Relaxed crystal structures

Zr5Te6 (P63/mmc), relaxed in r2SCAN+rVV10:
{"group": "P6_3/mmc", "cell": {"a": 3.817, "c": 44.806}, "sites": [["Zr", "2b", 0, 0, 0.25], ["Te", "4f", "1/3", "2/3", 0.2928], ["Zr", "4e", 0, 0, 0.3358], ["Te", "4f", "1/3", "2/3", 0.3784], ["Zr", "4e", 0, 0, 0.4235], ["Te", "4f", "1/3", "2/3", 0.4642]]}

Zr3Te4 (P-3m1), relaxed in r2SCAN+rVV10:
{"group": "P-3m1", "cell": {"a": 3.85, "c": 14.471}, "sites": [["Zr", "1a", 0, 0, 0], ["Zr", "2c", 0, 0, 0.2678], ["Te", "2d", "1/3", "2/3", 0.1323], ["Te", "2d", "2/3", "1/3", 0.3923]]}

ZrTe (P63/mmc), relaxed in r2SCAN+rVV10:
{"group": "P6_3/mmc", "cell": {"a": 3.738, "c": 7.875}, "sites": [["Zr", "2a", 0, 0, 0], ["Te", "2c", "1/3", "2/3", 0.25]]}

Zr2Te7 (P-31m), relaxed in r2SCAN+rVV10:
{"group": "P-31m", "cell": {"a": 7.13, "c": 6.667}, "sites": [["Te", "1a", 0, 0, 0], ["Zr", "2c", "1/3", "2/3", 0], ["Te", "6k", 0.3425, 0, 0.2611]]}

Zr4Te9 (R-3m), relaxed in r2SCAN+rVV10:
{"group": "R-3m", "cell": {"a": 11.937, "c": 19.676}, "sites": [["Zr", "18f", 0.332, 0, 0], ["Zr", "6c", 0, 0, 0.334], ["Te", "18h", 0.8871, 0.1129, 0.0887], ["Te", "18h", 0.2221, 0.7779, 0.0902], ["Te", "18h", 0.5566, 0.4434, 0.0897]]}

Zr3Te7 (Pmmn), relaxed in r2SCAN+rVV10:
{"group": "Pmmn", "origin": 2, "cell": {"a": 15.815, "b": 3.995, "c": 10.005}, "sites": [["Zr", "2a", 0.25, 0.25, 0.9252], ["Zr", "4f", 0.5692, 0.25, 0.3709], ["Te", "2b", 0.25, 0.75, 0.7026], ["Te", "4f", 0.6634, 0.25, 0.9037], ["Te", "4f", 0.4433, 0.25, 0.8344], ["Te", "4f", 0.3911, 0.25, 0.4246]]}

Zr7Te6 (Immm), relaxed in r2SCAN+rVV10:
{"group": "Immm", "cell": {"a": 3.814, "b": 3.877, "c": 42.079}, "sites": [["Zr", "2a", 0, 0, 0], ["Zr", "4i", 0, 0, 0.4576], ["Te", "4i", 0, 0, 0.0698], ["Zr", "4j", 0.5, 0, 0.3785], ["Te", "4j", 0.5, 0, 0.1467], ["Zr", "4i", 0, 0, 0.3013], ["Te", "4i", 0, 0, 0.2243]]}

Zr6Te5 (Amm2), relaxed in r2SCAN+rVV10:
{"group": "Amm2", "cell": {"a": 3.758, "b": 3.82, "c": 37.777}, "sites": [["Te", "2a", 0, 0, 0.9182], ["Zr", "2b", 0.5, 0, 0.4504], ["Zr", "2a", 0, 0, -0.0023], ["Zr", "2b", 0.5, 0, 0.5452], ["Te", "2a", 0, 0, 0.0763], ["Zr", "2a", 0, 0, 0.6342], ["Te", "2b", 0.5, 0, 0.1636], ["Zr", "2b", 0.5, 0, 0.722], ["Te", "2a", 0, 0, 0.2513], ["Zr", "2a", 0, 0, 0.8088], ["Te", "2b", 0.5, 0, 0.3414]]}

Zr2Te5 (Pmma), relaxed in r2SCAN+rVV10:
{"group": "Pmma", "cell": {"a": 11.659, "b": 3.977, "c": 10.037}, "sites": [["Zr", "2e", 0.25, 0, 0.78], ["Zr", "2d", 0, 0.5, 0.5], ["Te", "2f", 0.25, 0.5, 0.557], ["Te", "4j", 0.3663, 0.5, 0.9514], ["Te", "4i", 0.5222, 0, 0.7047]]}

Zr13Te18 (P-31m), relaxed in r2SCAN+D3:
{"group": "P-31m", "cell": {"a": 6.726, "c": 21.537}, "sites": [["Zr", "1a", 0, 0, 0], ["Zr", "2c", "1/3", "2/3", 0], ["Te", "6k", 0.3342, 0, 0.0882], ["Zr", "2e", 0, 0, 0.1762], ["Zr", "4h", "1/3", "2/3", 0.1774], ["Te", "6k", 0.3276, 0, 0.2625], ["Zr", "4h", "1/3", "2/3", 0.3554], ["Te", "6k", 0.6824, 0, 0.4253]]}
